Relaxed structures from a DFT study of RhF adsorbed on Rh(111)

They can include metastable forms and reference structures, such as a clean host or a free molecule. Learned potentials proposed many of the starting structures, and made any amorphous part.

A slab (FRh65), relaxed in rev-vdW-DF2 with the first 32 atoms held:
66
Lattice="10.7803 0 0 -5.3901 9.336 0 0 0 22.5" pbc="T T F"
Rh 0 1.556 6
Rh 2.695 1.556 6
Rh 5.39 1.556 6
Rh 8.085 1.556 6
Rh -1.347 3.89 6
Rh 1.347 3.89 6
Rh 4.043 3.89 6
Rh 6.738 3.89 6
Rh -2.695 6.224 6
Rh 0 6.224 6
Rh 2.695 6.224 6
Rh 5.39 6.224 6
Rh -4.043 8.558 6
Rh -1.348 8.558 6
Rh 1.348 8.558 6
Rh 4.043 8.558 6
Rh 1.347 0.778 8.2
Rh 4.043 0.778 8.2
Rh 6.738 0.778 8.2
Rh 9.433 0.778 8.2
Rh 0 3.112 8.2
Rh 2.695 3.112 8.2
Rh 5.39 3.112 8.2
Rh 8.085 3.112 8.2
Rh -1.347 5.446 8.2
Rh 1.347 5.446 8.2
Rh 4.043 5.446 8.2
Rh 6.738 5.446 8.2
Rh -2.695 7.78 8.2
Rh 0 7.78 8.2
Rh 2.695 7.78 8.2
Rh 5.39 7.78 8.2
Rh 2.682 0.001 10.366
Rh 5.391 0 10.365
Rh 1.34 2.339 10.366
Rh 4.035 2.345 10.366
Rh 6.732 2.337 10.367
Rh 9.428 2.337 10.362
Rh -0.005 4.67 10.362
Rh 2.697 4.68 10.38
Rh 5.382 4.68 10.373
Rh 8.081 4.67 10.362
Rh -1.353 7.005 10.367
Rh 1.351 7.006 10.374
Rh 4.035 7.006 10.368
Rh 6.724 7.003 10.373
Rh 2.693 9.331 10.374
Rh 5.381 9.328 10.38
Rh -0.004 1.568 12.534
Rh 2.689 1.56 12.53
Rh 5.376 1.562 12.531
Rh 8.071 1.571 12.533
Rh -1.353 3.893 12.531
Rh 1.335 3.888 12.534
Rh 4.038 3.883 12.545
Rh 6.735 3.879 12.533
Rh -2.687 6.232 12.534
Rh -0.02 6.229 12.533
Rh -4.039 8.566 12.545
Rh -1.36 8.567 12.531
Rh 1.321 8.574 12.542
Rh 2.606 6.187 12.569
Rh 5.473 6.176 12.568
Rh 4.03 8.654 12.569
Rh 4.043 7.001 14.363
F 4.045 7.005 16.235

A slab (FRh65), relaxed in rev-vdW-DF2 with the first 32 atoms held:
66
Lattice="10.7803 0 0 -5.3901 9.336 0 0 0 22.5" pbc="T T F"
Rh 0 1.556 6
Rh 2.695 1.556 6
Rh 5.39 1.556 6
Rh 8.085 1.556 6
Rh -1.347 3.89 6
Rh 1.347 3.89 6
Rh 4.043 3.89 6
Rh 6.738 3.89 6
Rh -2.695 6.224 6
Rh 0 6.224 6
Rh 2.695 6.224 6
Rh 5.39 6.224 6
Rh -4.043 8.558 6
Rh -1.348 8.558 6
Rh 1.348 8.558 6
Rh 4.043 8.558 6
Rh 1.347 0.778 8.2
Rh 4.043 0.778 8.2
Rh 6.738 0.778 8.2
Rh 9.433 0.778 8.2
Rh 0 3.112 8.2
Rh 2.695 3.112 8.2
Rh 5.39 3.112 8.2
Rh 8.085 3.112 8.2
Rh -1.347 5.446 8.2
Rh 1.347 5.446 8.2
Rh 4.043 5.446 8.2
Rh 6.738 5.446 8.2
Rh -2.695 7.78 8.2
Rh 0 7.78 8.2
Rh 2.695 7.78 8.2
Rh 5.39 7.78 8.2
Rh 0.002 0.012 10.38
Rh 2.688 0.012 10.373
Rh 5.387 0.002 10.362
Rh 8.081 0.002 10.363
Rh -1.344 2.338 10.374
Rh 1.341 2.338 10.367
Rh 4.029 2.334 10.373
Rh 6.733 2.336 10.368
Rh -2.694 4.667 10.365
Rh -0.001 4.663 10.374
Rh 2.686 4.66 10.38
Rh 5.378 4.669 10.366
Rh -4.049 7.012 10.366
Rh -1.352 7.005 10.368
Rh 1.344 7.004 10.363
Rh 4.035 7.006 10.367
Rh 5.397 1.564 12.534
Rh 8.066 1.561 12.534
Rh -1.374 3.905 12.543
Rh 4.047 3.898 12.544
Rh 6.726 3.899 12.532
Rh -2.709 6.23 12.532
Rh -0.014 6.238 12.534
Rh 2.691 6.235 12.535
Rh 5.384 6.227 12.532
Rh -1.351 8.548 12.534
Rh -4.047 8.55 12.544
Rh 1.342 8.561 12.531
Rh 4.031 8.556 12.535
Rh -0.087 1.518 12.57
Rh 2.775 1.51 12.569
Rh 1.336 3.984 12.57
Rh 1.347 2.334 14.366
F 1.344 2.335 16.239

A slab (FRh65), relaxed in rev-vdW-DF2 with the first 32 atoms held:
66
Lattice="10.7803 0 0 -5.3901 9.336 0 0 0 22.5" pbc="T T F"
Rh 0 1.556 6
Rh 2.695 1.556 6
Rh 5.39 1.556 6
Rh 8.085 1.556 6
Rh -1.347 3.89 6
Rh 1.347 3.89 6
Rh 4.043 3.89 6
Rh 6.738 3.89 6
Rh -2.695 6.224 6
Rh 0 6.224 6
Rh 2.695 6.224 6
Rh 5.39 6.224 6
Rh -4.043 8.558 6
Rh -1.348 8.558 6
Rh 1.348 8.558 6
Rh 4.043 8.558 6
Rh 1.347 0.778 8.2
Rh 4.043 0.778 8.2
Rh 6.738 0.778 8.2
Rh 9.433 0.778 8.2
Rh 0 3.112 8.2
Rh 2.695 3.112 8.2
Rh 5.39 3.112 8.2
Rh 8.085 3.112 8.2
Rh -1.347 5.446 8.2
Rh 1.347 5.446 8.2
Rh 4.043 5.446 8.2
Rh 6.738 5.446 8.2
Rh -2.695 7.78 8.2
Rh 0 7.78 8.2
Rh 2.695 7.78 8.2
Rh 5.39 7.78 8.2
Rh -0.002 0.001 10.366
Rh 2.686 0.001 10.37
Rh 5.382 0.005 10.363
Rh 8.079 0.004 10.365
Rh 1.341 2.338 10.365
Rh 4.037 2.342 10.37
Rh 6.732 2.343 10.367
Rh 9.427 2.341 10.368
Rh -0.009 4.67 10.368
Rh 2.693 4.669 10.366
Rh 5.386 4.675 10.37
Rh 8.079 4.672 10.368
Rh -1.358 7.002 10.367
Rh 1.341 7.005 10.365
Rh 4.039 7.004 10.367
Rh 6.73 7.002 10.37
Rh -0.008 1.559 12.531
Rh 2.689 1.559 12.534
Rh 5.388 1.565 12.529
Rh 8.071 1.562 12.53
Rh -1.34 3.886 12.543
Rh 1.341 3.895 12.531
Rh 4.02 3.891 12.541
Rh -0.012 6.234 12.53
Rh 2.688 6.232 12.528
Rh -4.055 8.577 12.541
Rh -1.356 8.555 12.529
Rh 1.336 8.565 12.528
Rh 4.032 8.56 12.528
Rh 6.737 3.859 12.594
Rh -2.668 6.24 12.594
Rh 5.34 6.253 12.601
Rh 6.709 5.463 14.464
F 6.724 5.454 16.337
